Relaxed structures: amorphous Sn56Zn31Mg13 oxide

A learned potential made each cell by melting and quenching, and DFT then relaxed it at 0 K.

A cell of the glass, with its volume free (Mg5O61Sn22Zn12), relaxed in r2SCAN+rVV10:
100
Lattice="10.6615 0 0 0 10.6615 0 0 0 10.6615" pbc="T T T"
O 10.08 8.694 0.122
Sn 0.716 2.086 0.376
O 5.002 10.396 0.462
O 3.719 5.917 0.687
Sn 8.521 4.225 0.844
O 7.656 10.649 0.752
O 6.596 5.011 0.932
O 2.354 8.532 0.917
O 2.177 0.605 0.966
Sn 6.295 9.191 1.425
O 10.322 0.815 1.508
Sn 3.988 1.337 1.522
Sn 9.343 9.792 1.64
O 3.577 3.413 1.734
O 5.926 1.995 1.836
O 5.195 7.566 1.871
O 1.437 6.069 2.08
O 0.836 3.022 2.19
Zn 5.501 3.936 2.195
Mg 3.118 7.144 2.165
O 8.543 2.798 2.311
O 9.203 5.458 2.33
O 8.003 8.396 2.288
Mg 1.983 9.885 2.752
Sn 10.513 6.835 2.902
O 0.112 8.854 2.934
Zn 2.159 4.337 2.964
O 3.645 0.367 3.238
Sn 10.153 1.923 3.248
Zn 7.182 1.397 3.269
O 6.225 10.132 3.265
O 8.867 0.098 3.518
O 6.332 5.014 3.607
Zn 5.255 6.611 3.73
O 3.444 5.833 3.833
O 3.068 8.454 3.834
O 0.945 0.54 4.02
Zn 8.269 5.372 3.955
Sn 7.683 8.897 4.244
O 8.925 7.25 4.426
Sn 4.593 9.739 4.567
O 0.49 5.999 4.675
O 7.412 2.441 4.849
O 2.029 3.266 4.751
O 5.895 8.084 4.821
O 4.684 2.994 5.042
Mg 10.477 9.866 5.028
O 10.204 2.606 5.132
Sn 2.371 6.87 5.227
Sn 6.261 4.092 5.417
Sn 1.996 1.427 5.534
O 5.926 0.114 5.823
Zn 0.639 4.302 5.792
O 8.178 4.82 5.791
O 0.945 8.314 5.851
O 8.628 9.445 5.879
O 3.198 10.454 5.854
Zn 3.419 4.086 6.094
Zn 9.942 7.049 6.117
O 5.087 5.545 6.238
Sn 8.658 2.88 6.424
Zn 5.137 1.722 6.526
O 2.132 5.41 6.615
O 3.554 7.87 6.626
O 0.787 0.169 6.741
O 3.205 2.215 7.059
O 6.616 3.119 7.23
Sn 2.159 9.287 7.229
Sn 7.292 10.234 7.275
O 8.593 1.159 7.383
O 10.241 3.798 7.453
Sn 5.211 6.973 7.573
O 6.024 8.75 7.697
O 9.809 6.679 7.973
Zn 10.035 0.2 8.146
O 8.697 9.414 8.526
O 6.108 0.499 8.704
O 6.829 6.231 8.729
Zn 3.251 1.521 8.842
Zn 6.542 4.205 8.801
O 1.391 8.312 8.83
O 3.06 10.264 8.857
Sn 10.551 5.021 9.003
O 4.746 4.859 9.214
Mg 4.925 9.568 9.211
O 4.354 7.6 9.359
Sn 8.639 7.632 9.415
O 0.421 0.606 9.638
O 1.702 5.404 9.658
O 2.059 2.789 9.754
Mg 2.519 7.104 10.045
O 7.519 3.04 10.067
O 4.528 2.173 10.26
O 9.134 5.842 10.285
Sn 1.43 9.694 10.299
O 10.126 3.525 10.401
Sn 3.294 4.19 10.398
Sn 6.484 1.399 10.466
O 6.896 8.068 10.487
Sn 5.583 6.442 10.614

A cell of the glass, with its volume free (Mg5O61Sn22Zn12), relaxed in r2SCAN+rVV10:
100
Lattice="10.6356 0 0 0 10.6356 0 0 0 10.6356" pbc="T T T"
O 0.368 0.938 0.181
Zn 3.063 5.004 0.225
O 6.754 8.938 0.479
O 5.65 1.051 0.611
O 9.174 4.856 0.617
O 6.536 3.799 0.689
Zn 7.27 5.644 0.895
Sn 5.184 7.78 0.867
Sn 7.387 0.06 0.972
O 8.357 1.917 1.149
O 1.115 5.557 1.124
O 1.509 8.63 1.07
Zn 10.135 8.607 1.276
O 3.537 6.641 1.409
O 3.152 1.799 1.687
Sn 5.122 2.651 1.679
O 3.983 4.199 1.735
Sn 10.129 1.34 1.952
Sn 2.825 10.167 1.955
O 9.189 10.075 2.076
O 6.224 6.582 2.214
O 4.465 9.125 2.202
Sn 10.277 4.909 2.493
Sn 1.901 6.974 2.545
O 0.493 3.023 2.57
O 10.277 7.134 2.611
O 1.131 0.481 2.768
Mg 4.643 5.562 2.935
O 6.767 10.354 2.949
O 5.767 2.064 3.531
Sn 2.27 2.223 3.512
O 8.668 4.691 3.602
O 2.049 8.662 3.627
O 3.425 0.409 3.776
O 1.057 5.499 3.82
O 9.132 1.399 3.931
Mg 7.683 2.987 3.937
O 6.001 4.552 3.991
Zn 7.2 6.102 3.953
Sn 8.39 9.994 4.08
O 3.455 6.475 4.192
O 7.878 7.958 4.326
Sn 5.308 0.114 4.366
O 3.331 3.608 4.479
Zn 9.875 7.347 4.479
Zn 0.97 10.243 4.47
O 10.025 9.337 5.049
O 1.404 1.645 5.284
Sn 5.191 3.317 5.337
Zn 2.213 5.133 5.32
Sn 3.134 8.113 5.309
O 7.042 10.533 5.527
O 4.809 9.145 5.595
Zn 10.085 1.809 5.706
O 7.124 2.686 5.845
O 4.539 1.385 5.981
O 1.934 9.74 6.026
Zn 7.638 7.81 6.214
O 7.142 5.836 6.275
O 9.605 7.011 6.409
O 1.824 7.084 6.385
O 10.025 3.632 6.456
Sn 2.716 0.783 6.921
Mg 0.422 8.461 6.866
Sn 8.88 5.173 6.997
O 9.16 0.711 7.146
O 5.049 4.245 7.056
O 2.17 4.383 7.144
Sn 7.211 1.167 7.16
O 4.459 7.028 7.223
O 1.025 1.475 7.911
Mg 2.761 6.187 7.943
O 6.904 7.994 7.925
Sn 5.035 8.842 7.873
O 3.259 9.771 8.038
O 5.972 10.549 8.143
Sn 0.664 3.477 8.152
Sn 5.881 5.776 8.204
Zn 3.691 3.616 8.289
O 10.351 5.261 8.459
O 3.524 1.78 8.597
O 7.694 4.788 8.645
O 0.489 9.446 8.646
O 6.818 2.18 8.87
Sn 10.095 0.538 9.014
O 9.665 2.611 9.163
O 4.113 5.247 9.227
Zn 5.119 1.113 9.398
O 1.664 7.01 9.356
Mg 7.81 8.329 9.636
Sn 2.228 8.946 9.683
O 1.791 3.65 9.849
O 4.231 8.294 9.769
O 8.464 10.347 9.85
Sn 8.017 3.267 10.07
O 6.384 6.626 10.085
Sn 0.014 6.131 10.176
Zn 2.179 1.814 10.433
O 9.441 7.625 10.407
O 2.903 10.592 10.614

A cell of the glass, with its volume free (Mg5O61Sn22Zn12), relaxed in r2SCAN+rVV10:
100
Lattice="10.8191 0 0 0 10.8191 0 0 0 10.8191" pbc="T T T"
Sn 4.169 0.716 0.037
Sn 9.864 4.763 0.1
O 4.675 9.624 0.12
O 0.695 3.345 0.152
Sn 7.717 7.44 0.15
Sn 0.997 7.354 0.29
O 2.168 5.718 0.506
O 8.505 9.206 0.467
Sn 7.87 0.266 0.834
O 10.22 6.653 1.314
O 9.618 1.02 1.375
Zn 4.419 8.25 1.362
Zn 5.016 3.199 1.49
O 6.627 4.127 1.631
O 4.609 6.417 1.663
O 2.246 8.165 1.662
O 4.428 1.345 1.886
O 9.515 3.904 1.908
Zn 0.635 3.211 2.036
O 7.065 7.555 2.072
Sn 2.918 5.672 2.376
O 6.771 0.023 2.481
Mg 6.192 5.833 2.611
O 3.654 3.864 2.754
Sn 7.869 3.538 3.048
O 1.125 4.934 3.041
Zn 10.483 6.316 3.221
O 4.949 9.054 3.231
O 2.622 10.648 3.3
Zn 9.88 0.809 3.385
Sn 7.076 9.07 3.396
Sn 4.673 0.371 3.574
Sn 2.239 8.755 3.622
O 0.711 2.255 3.664
O 7.806 5.448 3.747
O 8.932 9.61 3.776
O 6.038 2.754 3.969
O 2.966 6.912 3.964
O 8.625 2.07 4.14
O 0.43 8.081 4.09
O 5.211 5.574 4.383
Sn 4.38 3.669 4.673
Zn 1.802 0.932 4.76
O 3.636 1.715 4.845
Sn 0.587 3.847 4.904
O 10.098 5.291 4.851
Sn 4.678 7.405 5.039
O 0.026 0.16 5.133
O 6.591 8.186 5.171
O 5.808 0.21 5.263
Zn 7.093 1.812 5.395
O 2.468 4.275 5.436
O 3.316 8.983 5.412
Sn 10.121 9.137 5.386
Sn 8.221 5.608 5.695
O 7.58 3.791 6.136
O 9.177 7.438 6.069
Zn 4.229 0.446 6.474
O 10.778 2.737 6.474
O 4.654 3.844 6.692
O 8.73 9.989 6.671
Mg 9.829 0.934 6.773
O 4.019 6.805 6.803
Mg 2.402 7.997 6.884
O 2.374 0.449 7.019
O 6.876 6.488 7.089
Sn 7.56 8.385 7.116
Sn 3.024 5.111 7.227
O 1.392 6.268 7.162
O 0.498 8.742 7.164
O 7.973 1.636 7.335
O 9.324 5.254 7.491
Zn 1.396 2.083 7.599
Sn 10.435 6.887 7.875
Sn 8.297 3.601 8
O 6.255 9.572 8.093
O 5.031 1.242 8.179
O 2.481 3.416 8.35
O 0.123 0.722 8.54
O 3.035 8.778 8.547
Sn 6.902 0.557 8.625
Sn 4.69 3.192 8.628
Sn 1.673 10.204 8.676
Zn 5.995 5.824 8.76
O 8.847 7.972 8.751
O 6.55 3.867 8.929
O 4.104 5.157 9.014
Zn 4.781 8.658 9.23
O 9.351 3.237 9.613
Zn 9.606 9.572 9.585
O 8.622 0.423 9.702
O 0.162 6.103 9.673
O 6.067 7.39 9.876
O 0.579 8.986 10.012
O 2.369 0.61 10.104
Mg 2.406 4.094 10.24
Mg 10.387 1.692 10.292
O 8.156 5.643 10.438
O 6.273 0.974 10.538
O 4.078 2.811 10.551

A cell of the glass, with its volume free (Mg5O59Sn21Zn12), relaxed in r2SCAN+rVV10:
97
Lattice="10.5943 0 0 0 10.5943 0 0 0 10.5943" pbc="T T T"
Zn 9.183 0.278 0.092
O 8.703 2.314 0.102
Sn 0.861 8.48 0.213
O 9.992 5.115 0.421
O 3.216 1.854 0.468
O 7.359 7.152 0.461
Sn 5.466 8.17 0.526
O 4.708 10.022 0.495
O 0.593 0.232 0.756
Sn 2.924 3.761 1.434
O 6.221 1.855 1.48
Sn 9.579 3.494 1.509
O 7.681 4.522 1.499
O 4.691 4.882 1.638
O 10.073 7.82 1.574
O 2.268 8.172 1.558
Sn 8.813 6.325 1.696
O 8.29 10.189 1.729
Sn 4.428 0.869 1.872
O 0.99 2.95 1.853
O 5.426 7.697 2.446
Sn 0.975 1.065 2.596
Mg 6.066 3.7 2.612
O 2.794 0.124 2.793
O 2.35 5.147 2.793
O 3.904 2.648 2.899
Sn 7.558 0.935 2.956
O 9.461 2.07 3.098
O 9.681 5.02 3.1
Mg 9.391 8.936 3.077
Sn 4.191 6.027 3.227
O 8.093 7.371 3.386
Sn 1.996 8.853 3.378
O 0.307 10.026 3.406
O 5.655 10.494 3.4
Zn 0.819 5.727 3.803
Sn 6.518 8.612 3.907
O 6.091 5.269 3.973
O 6.831 2.374 4.116
O 3.379 7.61 4.073
O 0.528 7.596 4.191
Zn 8.043 5.623 4.416
O 8.066 9.913 4.413
O 1.296 1.8 4.525
Mg 2.883 3.288 4.563
Sn 10.268 2.928 4.945
Zn 5.482 1.141 5.049
O 3.766 5.05 5.043
O 1.135 4.283 5.202
O 2.182 9.447 5.425
O 8.743 4.073 5.491
O 5.608 7.867 5.455
O 3.783 1.782 5.668
Zn 3.692 8.242 5.947
Sn 5.489 5.332 6.004
Zn 2.106 0.637 6.062
Sn 0.644 8.122 6.156
Mg 7.449 2.678 6.269
O 7.359 6.035 6.266
O 6.808 0.788 6.438
O 9.517 1.802 6.46
O 10.193 6.5 6.463
O 5.71 3.457 6.622
O 10.412 9.819 6.655
Sn 8.531 10.447 6.758
Zn 1.635 5.199 6.873
O 2.253 7.112 6.891
Sn 8.906 5.259 7.277
Zn 5.994 8.075 7.414
O 7.9 8.619 7.36
Sn 4.196 2.465 7.543
O 5.087 6.291 7.734
O 4.284 9.064 7.691
O 3.245 4.232 7.775
O 2.556 1.275 7.908
O 0.018 4.326 7.994
O 8.008 3.555 8.154
Sn 9.619 2.467 8.575
O 8.663 0.683 8.679
Zn 2.873 8.006 8.663
O 5.289 1.548 8.915
O 8.411 6.184 8.977
Zn 4.976 10.298 8.977
Sn 4.188 5.285 9.279
Sn 8.234 8.121 9.292
O 1.224 7.072 9.442
O 6.415 8.933 9.49
O 2.066 9.592 9.542
O 0.636 2.399 9.653
Zn 0.782 5.22 9.668
Sn 1.905 0.932 9.81
O 5.714 4.152 9.793
O 9.77 9.142 9.831
Mg 6.629 2.384 10.096
O 4.145 7.109 10.119
Zn 7.253 5.166 10.164
O 2.565 4.636 10.3

A cell of the glass, with its volume free (Mg5O61Sn22Zn12), relaxed in r2SCAN+rVV10:
100
Lattice="10.6704 0 0 0 10.6704 0 0 0 10.6704" pbc="T T T"
O 9.936 3.194 0.134
Sn 8.254 4.29 0.215
O 2.964 9.349 0.341
O 1.534 1.497 0.396
O 4.313 2.183 0.356
Zn 7.838 7.564 0.475
O 10.648 9.999 0.456
Sn 10.191 1.301 0.707
O 2.375 4.404 0.67
Zn 7.445 10.428 0.697
Mg 10.561 6.13 1.017
Zn 5.973 2.414 1.131
Sn 4.335 8.021 1.21
O 8.501 5.971 1.364
Sn 1.249 8.882 1.447
Sn 2.818 2.56 1.57
O 5.077 6.125 1.627
O 7.976 8.912 1.828
O 7.229 3.673 2.018
O 6.682 0.884 2.131
Zn 3.044 5.491 2.228
O 10.55 7.774 2.442
O 9.376 1.384 2.483
O 2.676 7.458 2.479
O 0.891 5.247 2.635
Zn 6.518 5.452 2.743
O 4.668 9.137 2.787
O 3.686 1.179 2.879
O 3.86 3.914 3.038
O 1.378 2.375 3.095
O 1.792 9.888 3.214
Sn 8.772 8.054 3.43
Sn 5.367 0.202 3.506
Sn 7.938 2.309 3.501
Zn 0.841 6.779 3.98
O 7.243 6.821 4.008
O 9.248 3.826 4.106
Sn 0.626 3.956 4.12
Sn 3.17 8.654 4.174
Sn 2.222 0.956 4.348
O 6.03 1.881 4.421
O 6.651 9.624 4.428
O 6.658 4.304 4.522
O 9.688 6.575 4.613
Sn 4.777 3.449 4.788
O 4.303 7.318 5.05
O 9.332 9.21 4.977
O 3.839 10.375 5.112
O 8.584 1.288 5.215
O 1.642 5.344 5.274
Sn 8.351 5.261 5.256
Zn 6.111 7.744 5.355
O 1.639 8.047 5.395
O 3.246 2.323 5.489
O 0.896 0.248 5.75
O 0.621 2.845 5.755
Sn 7.764 10.212 5.962
Mg 3.208 6.268 6.217
O 4.43 4.732 6.295
Sn 0.213 9.095 6.401
Sn 10.068 1.54 6.639
O 7.262 5.942 6.799
O 7.019 8.551 6.887
O 9.565 4.936 6.981
Zn 0.672 5.765 6.972
Zn 4.362 0.218 7.061
O 6.383 0.454 7.115
Zn 2.159 2.734 7.144
O 9.384 10.323 7.332
O 10.277 7.482 7.428
O 8.75 2.52 7.829
O 5.931 2.908 7.845
Sn 5.805 4.908 7.781
O 2.332 6.683 7.983
O 3.306 1.421 8.158
O 4.094 9.252 8.236
O 0.554 1.815 8.256
O 1.463 4.255 8.258
Sn 8.741 6.407 8.275
O 5.319 6.823 8.298
O 1.114 9.588 8.414
Sn 7.28 1.493 8.694
Sn 6.043 8.727 8.666
Mg 10.315 3.557 8.801
Zn 1.831 0.735 9.237
Zn 4.467 2.557 9.165
Sn 2.499 8.334 9.187
O 4.385 4.545 9.289
O 8.272 8.119 9.31
Mg 9.79 9.578 9.298
Sn 2.539 5.276 9.549
O 7.14 5.371 9.498
O 9.774 5.393 9.705
O 6.371 10.526 9.663
O 8.794 0.551 10.047
Mg 5.38 6.081 10.23
O 7.107 2.726 10.272
O 3.526 6.887 10.332
O 1.006 7.451 10.585
O 5.929 8.053 10.653

A cell of the glass, with its volume free (Mg5O61Sn22Zn12), relaxed in r2SCAN+rVV10:
100
Lattice="10.7262 0 0 0 10.7262 0 0 0 10.7262" pbc="T T T"
O 9.267 0.854 0.299
O 3.643 6.311 0.329
Zn 4.479 0.768 0.417
Zn 3.399 8.198 0.547
O 8.045 2.983 0.6
Sn 2.24 4.833 0.61
Zn 10.442 6.65 0.679
Mg 9.335 9.458 0.727
O 4.926 9.422 0.751
Sn 0.531 1.378 1.049
Sn 7.62 4.944 0.97
Sn 7.428 1.195 1.509
O 7.277 6.998 1.699
O 2.603 0.99 1.857
O 5.4 1.492 1.948
O 1.057 5.854 1.917
O 2.154 8.813 1.888
O 7.614 9.915 1.88
O 3.287 4.151 2.189
O 9.981 7.948 2.158
Sn 6.104 8.596 2.304
O 10.378 0.211 2.503
O 6.494 4.374 2.485
O 0.702 2.737 2.602
O 9.02 5.094 2.576
O 4.666 7.249 2.83
Mg 4.87 5.233 2.934
Zn 0.06 4.495 3.031
Mg 1.048 7.656 3.09
Sn 3.156 10.008 3.073
Sn 2.74 2.552 3.23
Sn 8.597 7.052 3.243
O 7.584 1.742 3.463
O 5.167 9.958 3.539
Sn 5.573 1.287 3.953
Zn 7.699 3.939 3.965
O 4.645 3.111 4.189
O 7.231 8.233 4.197
O 3.455 0.88 4.32
Sn 10.019 0.915 4.284
O 2.683 8.536 4.45
O 0.421 5.447 4.703
Zn 4.174 7.199 4.737
O 5.733 5.726 4.939
O 0.008 8.108 4.889
O 1.806 2.837 4.995
O 8.477 6.039 5.005
O 0.945 0.146 5.151
O 9.467 2.587 5.224
O 3.355 5.324 5.353
O 8.683 10.696 5.449
Mg 6.902 9.651 5.62
O 6.17 0.793 5.818
O 6.95 3.54 5.775
Sn 1.646 4.564 5.892
Zn 10.078 6.605 5.918
Sn 1.42 9.051 5.921
Sn 4.929 4.088 5.952
Zn 2.392 1.272 6.093
Sn 6.947 6.876 6.061
O 5.307 8.183 6.106
Sn 7.933 1.853 6.41
O 8.028 8.453 7.014
O 2.891 10.124 7.009
O 3.82 2.575 7.075
O 2.363 7.456 7.114
Zn 9.364 9.868 7.16
O 5.217 4.952 7.69
Sn 4.153 8.623 7.729
O 0.432 9.33 7.731
O 1.379 4.261 7.79
O 7.59 6.059 7.764
O 10.265 6.528 7.816
O 8.814 0.789 7.934
Zn 5.126 1.216 7.86
O 1.308 1.478 7.861
O 6.71 2.337 8.11
O 5.373 10.103 8.241
Mg 7.101 4.284 8.274
O 8.961 3.501 8.567
Sn 2.485 2.821 8.776
Sn 1.097 7.483 8.765
Sn 8.598 7.33 8.941
Sn 1.831 10.57 8.887
Zn 10.395 4.652 8.956
O 5.171 7.513 9.007
O 2.656 8.734 9.412
O 3.437 1.09 9.524
Sn 8.231 1.875 9.524
Sn 4.755 5.659 9.501
O 3.555 4.058 9.883
O 1.105 5.792 9.907
Zn 6.256 9.609 9.877
O 10.365 8.103 10.011
O 6.417 4.869 10.111
O 7.911 8.762 10.067
O 6.62 0.838 10.376
O 8.99 5.788 10.38
O 1.229 3.033 10.579
O 0.861 10.597 10.565
